Relaxed structures: Mg3Ta on amorphous HfSiO4

The learned potential PET-MAD made the oxide and the electrode by melting and quenching. DFT then relaxed the atoms toward forces of 0.1 eV/Å.

A periodic stack of oxide and electrode (Hf19Mg41O76Si19Ta14), relaxed in r2SCAN:
169
Lattice="10.5 0 0 0 10.5 0 0 0 26.327" pbc="T T T"
Si 3.59 3.93 0.028
O 7.164 5.125 0.056
Si 6.376 6.56 0.126
O 3.197 8.198 0.103
Si 6.77 3.55 0.243
Si 2.734 9.744 0.277
O 10.41 5.787 0.733
O 7.315 7.727 0.677
O 6.519 0.012 0.945
Si 3.568 6.818 0.927
Si 10.168 10.034 0.958
O 3.801 0.096 1.139
O 5.147 6.564 1.198
O 1.341 9.982 1.175
O 3.155 3.369 1.484
O 7.363 3.032 1.644
O 9.888 0.897 1.775
O 9.45 8.863 1.758
Si 5.198 0.163 1.974
O 0.221 3.082 2.225
Hf 7.522 8.948 2.232
O 2.778 6.932 2.292
Hf 0.151 5.023 2.564
Hf 8.81 2.423 2.842
O 5.182 1.424 2.931
O 5.451 9.316 2.868
Hf 1.143 1.023 3.005
Si 3.111 3.603 3.076
O 7.918 0.292 3.375
O 2.028 4.751 3.388
O 2.675 2.15 3.715
O 9.076 4.332 3.685
O 4.456 3.885 3.932
O 0.416 6.608 3.922
O 7.299 7.915 3.927
O 1.319 10.111 4.198
O 10.229 1.638 4.349
Hf 2.674 6.741 4.279
O 4.784 6.716 4.507
O 3.269 8.682 4.543
O 7.662 2.392 4.745
Hf 4.618 1.895 4.842
Si 7.505 0.749 4.871
Hf 5.214 8.661 4.933
O 6.021 0.268 5.281
O 7.233 5.627 5.345
Si 7.631 7.208 5.35
Si 0.005 6.735 5.495
O 9.16 7.608 5.712
Hf 8.559 4.098 5.826
Hf 4.965 5.117 5.804
O 3.016 5.413 5.833
Si 10.032 1.239 5.92
O 8.633 0.303 5.998
O 3.45 0.791 6.001
O 1.347 7.501 6.042
Hf 2.243 9.657 6.034
O 10.23 5.259 6.105
O 5.315 3.153 6.239
O 6.615 7.937 6.374
O 9.821 2.675 6.624
O 0.642 0.38 6.663
Mg 2.272 6.16 7.538
Mg 3.9 0.919 8.033
Mg 0.235 3.942 8.01
Mg 8.776 9.595 7.964
Mg 6.131 3.543 8.199
Mg 6.613 6.809 8.293
Mg 0.855 0.784 8.673
Mg 3.918 8.532 8.763
Mg 0.972 8.315 9.217
Mg 8.307 1.892 9.369
Mg 4.265 5.544 9.482
Mg 2.505 3.166 9.714
Ta 8.732 5.002 9.737
Mg 6.511 9.543 10.124
Ta 8.726 7.552 10.265
Ta 1.022 5.655 10.468
Mg 4.852 1.778 10.632
Ta 9.674 10.024 10.662
Mg 2.231 10.283 10.973
Mg 6.628 3.909 11.31
Mg 10.181 2.919 11.405
Ta 6.067 6.768 11.562
Ta 3.202 7.443 11.642
Mg 7.513 1.08 12.104
Ta 3.801 4.72 12.146
Ta 0.436 7.788 12.075
Ta 8.603 5.844 12.384
Mg 4.894 9.958 12.582
Mg 2.387 2.15 12.78
Mg 8.004 8.708 12.883
Ta 0.814 5.21 13.21
Mg 10.178 0.307 13.446
Ta 5.22 2.524 13.502
Mg 2.322 9.471 13.836
Ta 5.877 5.164 13.863
Mg 8.233 3.197 13.988
Ta 2.991 6.579 14.176
Mg 5.575 8.054 14.627
Mg 6.921 0.441 15.047
Mg 0.656 2.785 14.993
Ta 3.47 3.99 14.952
Mg 0.173 7.812 15.033
Mg 8.498 5.724 15.445
Mg 3.813 1.008 15.608
Mg 6.109 3.195 16.237
Mg 0.911 0.187 16.396
Mg 1.316 5.496 16.421
Mg 3.045 8.528 16.607
Mg 4.728 5.995 16.697
Mg 9.54 3.511 17.426
Mg 6.077 9.033 17.666
Mg 2.278 2.83 17.76
Mg 8.97 7.641 17.91
Mg 8.846 0.283 18.064
O 9.169 3.865 19.464
O 9.159 6.626 19.754
O 9.827 0.784 19.949
O 2.198 2.072 19.872
Hf 0.221 2.6 20.058
Si 8.508 5.107 20.216
O 6.915 5.121 20.313
Mg 6.321 8.869 20.673
O 3.826 3.826 21.028
O 7.569 0.155 21.104
O 5.987 2.344 21.292
Si 2.799 2.649 21.278
Si 9.75 6.851 21.316
Si 9.096 0.699 21.402
O 0.807 7.127 21.514
Hf 5.662 4.315 21.625
O 9.275 5.307 21.697
O 1.357 3.342 21.843
Si 6.388 0.965 21.934
O 9.097 2.288 21.856
O 5.272 10.282 21.989
O 8.834 7.941 22.084
O 3.181 1.606 22.483
O 9.787 10.317 22.52
O 6.438 7.621 22.662
O 4.642 5.689 22.786
O 1.904 9.51 22.796
O 6.974 4.191 23.141
Hf 1.889 7.46 23.135
Hf 3.696 10.337 23.326
O 7.135 1.282 23.373
Si 7.895 7.899 23.43
O 3.905 8.087 23.418
Si 5.149 7.012 23.502
Hf 8.369 3.052 23.65
Hf 1.24 3.497 23.89
O 1.393 5.646 23.996
O 0.334 1.768 24.143
Hf 0.437 10.274 24.102
O 7.653 9.256 24.255
O 8.485 6.764 24.398
O 9.867 4.21 24.471
O 0.538 8.016 24.488
O 5.062 0.102 24.783
O 5.677 6.88 25.018
O 2.389 10.351 25.142
Hf 6.889 0.304 25.194
O 2.738 3.272 25.16
Hf 10.217 6.157 25.153
O 7.476 2.488 25.496
O 9.739 10.2 25.756
O 5.168 3.517 26.267
O 3.204 5.524 26.321

A periodic stack of oxide and electrode (Hf19Mg41O76Si19Ta14), relaxed in r2SCAN:
169
Lattice="10.5 0 0 0 10.5 0 0 0 26.315" pbc="T T T"
Si 9.469 7.027 -0.002
Si 1.982 7.517 0.024
O 4.064 0.2 0.095
Hf 5.952 3.549 0.161
O 9.096 8.615 0.345
O 9.27 1.018 0.471
O 5.525 7.106 0.465
O 6.364 9.513 0.72
Si 5.476 0.36 0.878
O 4.276 4.736 0.942
O 1.955 8.882 0.95
Hf 2.378 0.531 1.238
O 9.181 6.412 1.499
O 2.293 6.545 1.468
Si 5.858 8.192 1.569
O 0.351 4.207 1.652
Hf 2.29 4.273 1.677
O 2.796 2.343 1.786
O 6.797 4.329 1.968
Si 9.467 1.137 2.078
O 5.246 0.771 2.394
O 4.51 8.585 2.373
O 0.567 0.853 2.487
O 7.07 7.81 2.524
Hf 9.151 4.523 2.593
Hf 8.904 8.394 2.571
O 8.698 10.325 2.646
O 8.964 2.53 2.695
Hf 2.466 7.959 2.885
O 2.664 10.05 3.138
Si 6.171 4.636 3.472
O 0.46 8.177 3.475
O 2.495 4.621 3.617
O 5.301 6.033 3.555
Hf 4.72 10.185 3.986
O 5.349 3.396 4.066
O 10.098 5.375 4.126
Hf 1.522 0.776 4.402
O 7.524 4.907 4.367
O 3.418 7.484 4.581
O 8.781 8.588 4.691
O 1.151 2.64 4.785
Si 5.01 7.101 4.768
O 5.733 8.577 4.78
O 6.061 0.687 5.04
O 3.452 0.941 5.034
Si 2.121 3.918 5.01
Si 10.372 8.521 5.027
O 0.558 9.917 5.453
Hf 5 2.3 5.719
Si 10.397 5.668 5.675
Mg 7.236 9.642 5.799
O 3.34 3.551 6.015
O 0.182 7.251 5.968
O 1.311 4.928 6.06
O 5.619 6.408 6.125
Hf 7.173 5.122 6.502
O 9.235 5.105 6.659
O 6.294 3.45 6.772
Mg 2.532 4.412 7.746
Mg 5.833 7.468 7.989
Mg 5.18 0.092 8.184
Mg 9.365 4.68 8.705
Mg 6.096 3.111 8.823
Mg 8.176 0.382 8.851
Mg 3.138 8.472 9.064
Mg 9.233 7.801 9.697
Mg 4.082 5.632 9.88
Mg 3.345 2.336 10.058
Ta 7.167 5.666 10.379
Mg 0.391 2.661 10.469
Mg 6.365 8.728 10.535
Mg 0.907 10.108 10.607
Mg 5.802 0.971 10.991
Ta 8.051 3.108 11.141
Mg 1.449 7.18 11.398
Ta 9.651 5.3 11.521
Ta 5.471 3.874 11.846
Mg 8.663 0.135 11.95
Mg 3.576 9.206 12.139
Ta 5.421 6.614 12.314
Mg 2.322 4.39 12.466
Ta 8.181 7.594 12.586
Mg 3.881 1.586 13.269
Ta 6.864 2.108 13.347
Ta 6.225 9.622 13.398
Ta 7.662 5.07 13.633
Mg 9.817 3.057 13.734
Mg 0.501 9.043 13.75
Ta 10.455 5.995 13.948
Mg 2.972 6.776 14.102
Mg 4.966 4.391 14.667
Ta 6.014 7.304 14.759
Mg 8.439 0.202 14.972
Ta 8.745 7.682 15.332
Mg 3.721 9.284 15.374
Mg 1.806 4.372 15.635
Mg 5.476 1.023 15.735
Mg 7.459 3.122 16.007
Mg 2.366 1.355 16.192
Ta 9.486 5.176 16.37
Mg 1.112 7.373 16.472
Ta 7.001 5.905 16.702
Mg 10.187 2.34 17.059
Mg 4.115 6.739 17.063
Mg 6.624 8.929 17.075
Mg 10.104 9.884 17.27
Mg 4.994 3.916 17.635
Mg 9.113 7.322 18.442
Mg 2.353 9.763 18.529
Mg 0.945 4.886 18.583
Si 2.772 2.278 18.676
Mg 7.991 4.122 18.897
O 4.231 3.004 19.229
O 1.636 3.231 19.528
O 2.627 0.993 19.832
O 3.253 8.92 20.106
Mg 9.477 10.316 20.284
O 7.236 2.997 20.52
O 1.913 6.444 20.799
Hf 5.226 2.818 20.965
O 4.521 6.742 20.986
Si 3.125 7.567 20.961
O 9.942 1.794 21.153
Hf 1.405 2.132 21.258
Hf 3.852 0.057 21.431
O 8.082 0.085 21.773
O 1.634 0.141 21.985
O 3.446 2.253 22.047
O 5.614 9.611 21.968
Hf 8.188 2.156 22.069
O 1.459 4.07 22.092
Si 1.26 5.672 22.107
O 6.765 5.78 22.185
Si 5.205 6.032 22.279
O 4.545 4.521 22.367
O 10.267 6.172 22.351
O 2.82 8.19 22.464
Si 7.11 9.518 22.56
O 6.177 1.946 22.73
O 7.913 8.132 22.717
Hf 8.444 6.258 23.113
O 8.594 3.958 23.278
O 2.277 5.906 23.418
O 3.749 0.137 23.599
Hf 3.191 3.63 23.577
O 4.709 6.944 23.564
O 1.502 2.073 23.685
Si 3.122 7.298 23.848
Hf 1.675 10.345 23.9
O 8.544 1.644 24.204
O 6.97 10.047 24.178
Hf 5.379 0.993 24.268
O 10.276 9.897 24.311
Si 8.77 3.181 24.713
O 4.577 2.742 24.806
O 2.282 8.428 24.794
O 8.625 6.461 25.073
Si 1.148 2.571 25.216
O 5.586 5.077 25.206
O 10.244 3.297 25.327
Hf 8.73 10.305 25.351
O 2.231 3.721 25.536
O 3.278 6.593 25.566
O 7.775 3.681 25.845
O 1.399 1.077 25.869
O 0.536 6.915 25.924
Si 4.656 5.92 26.19
O 6.265 1.453 26.267

A periodic stack of oxide and electrode (Hf19Mg41O76Si19Ta14), relaxed in r2SCAN:
169
Lattice="10.5 0 0 0 10.5 0 0 0 27.0377" pbc="T T T"
O 9.213 3.846 0.024
Hf 1.575 9.441 0.035
O 3.659 10.182 0.1
Si 8.723 9.081 0.322
O 1.797 3.304 0.361
O 5.448 8.001 0.528
O 8.385 0.171 0.58
Hf 7.434 4.39 0.694
O 1.086 0.547 0.971
O 4.176 2.019 1.079
Hf 0.102 4.631 1.105
O 2.551 8.118 1.285
O 7.034 2.421 1.601
O 8.475 8.18 1.629
Si 7.474 0.838 1.725
Hf 4.627 9.226 1.818
Hf 2.064 1.967 1.852
O 5.638 4.643 2.024
O 8.732 5.281 2.007
O 6.071 0.105 2.074
O 0.532 6.51 2.371
O 0.341 3.051 2.477
Si 1.911 7.376 2.61
O 3.225 0.018 2.708
Hf 5.168 2.765 2.778
O 8.445 0.737 3.069
O 3.14 6.454 3.129
Hf 8.959 6.947 3.13
O 3.216 3.201 3.175
Hf 5.094 6.036 3.526
O 5.171 8.218 3.459
O 1.411 8.742 3.465
O 7.061 6.611 3.827
Si 2.197 10.118 3.898
O 1.447 1.118 3.955
Hf 10.022 2.297 4.219
O 8.533 8.749 4.262
O 8.257 3.174 4.417
O 4.766 1.683 4.494
O 5.739 4.145 4.505
Si 8.412 10.354 4.475
O 9.602 6.042 4.971
Hf 2.809 2.654 5.139
Hf 6.569 8.218 5.155
O 6.927 10.348 5.158
O 9.563 0.631 5.261
O 2.908 9.872 5.321
O 0.759 3.322 5.379
Si 7.037 3.615 5.37
O 4.868 6.712 5.527
O 1.814 7.035 5.605
O 2.977 4.465 5.85
Hf 1.084 5.341 6.127
Hf 3.343 8.087 6.184
Hf 5.283 0.782 6.267
Si 8.654 6.015 6.327
O 6.584 2.432 6.406
O 7.572 4.772 6.376
O 7.745 7.338 6.518
O 5.23 9.142 6.528
O 3.576 1.809 6.78
Mg 4.449 5.277 6.9
O 9.834 5.624 7.38
Mg 6.646 3.18 8.316
Mg 5.426 8.474 8.506
Mg 3.527 2.559 8.654
Mg 2.516 6.866 8.953
Mg 10.435 5.054 9.169
Mg 2.487 9.788 9.22
Mg 5.162 5.609 9.63
Mg 5.741 0.688 9.785
Mg 0.519 1.941 9.974
Mg 10.218 8.047 10.35
Mg 2.52 4.509 11.182
Mg 7.541 6.726 11.197
Mg 3.173 1.236 11.393
Mg 5.644 3.294 11.406
Mg 4.694 8.932 11.414
Mg 7.997 9.906 11.433
Mg 8.463 2.455 11.957
Mg 2.004 7.735 12.097
Mg 10.171 5.312 12.317
Mg 0.419 10.381 12.484
Mg 4.798 5.92 12.556
Ta 5.659 0.804 13.11
Mg 0.966 2.686 13.17
Ta 9.598 7.929 13.316
Mg 6.753 8.502 13.579
Ta 3.75 3.116 13.663
Ta 2.019 5.629 14.141
Ta 3.099 0.468 14.23
Ta 8.257 0.593 14.209
Mg 7.597 5.857 14.248
Ta 6.581 2.999 14.469
Mg 4.033 8.009 14.479
Ta 1.187 8.631 14.874
Mg 9.53 3.54 15.141
Ta 4.63 4.974 15.313
Ta 10.291 6.447 15.584
Mg 0.461 0.889 15.707
Ta 8.827 8.877 15.687
Ta 6.117 10.306 15.676
Ta 2.217 3.617 15.865
Ta 4.546 1.963 16.019
Mg 6.011 7.416 16.643
Mg 2.524 6.531 16.827
Mg 7.78 1.761 16.902
Mg 7.3 4.651 16.876
Mg 3.401 9.616 16.864
Mg 0.528 8.981 17.712
Mg 0.241 4.374 17.868
Mg 2.304 1.568 18.086
Mg 8.798 6.951 18.1
Mg 3.937 4.035 18.258
Mg 7.851 9.764 18.288
Mg 5.24 0.901 18.616
Mg 10.022 1.291 18.761
O 0.389 4.975 19.969
O 3.054 4.05 20.226
O 8.688 6.765 20.305
O 7.548 9.668 20.331
O 8.49 4.089 20.612
Si 9.451 5.37 20.729
O 5.524 0.867 20.805
Si 1.751 4.708 20.927
Hf 4.459 2.64 21.007
Si 7.005 0.382 21.309
O 6.066 3.593 21.427
O 7.959 1.679 21.455
O 2.121 6.154 21.525
Si 7.621 3.253 21.694
Hf 7.767 8.101 21.676
O 1.246 3.69 22.075
O 9.851 5.528 22.262
O 6.119 7.297 22.33
O 2.188 8.58 22.474
O 7.159 9.974 22.692
Si 2.232 7.029 22.879
O 3.658 3.4 23.038
O 1.951 1.425 23.051
O 9.108 7.859 23.07
O 8.011 3.688 23.203
Si 2.05 3.006 23.299
O 3.716 6.665 23.514
Si 9.841 6.484 23.554
Si 5.329 6.748 23.644
Hf 2.624 10.146 23.565
O 5.935 1.82 23.759
O 6.019 5.248 23.9
O 0.938 6.692 23.869
O 4.516 9.898 23.925
Si 7.55 4.657 24.413
Hf 6.192 0.078 24.477
O 8.767 5.741 24.583
Hf 4.904 3.343 24.702
O 1.533 3.586 24.711
O 5.747 7.605 24.947
O 1.766 9.671 25.154
O 3.792 1.864 25.51
O 6.875 3.771 25.625
O 3.692 4.532 25.806
Si 2.116 4.284 26.094
O 7.621 8.691 26.179
O 5.925 0.722 26.369
Si 6.463 7.538 26.425
O 1.166 5.487 26.628
Si 4.398 1.07 26.781
O 7.058 6.105 26.787
O 10.213 8.832 26.858
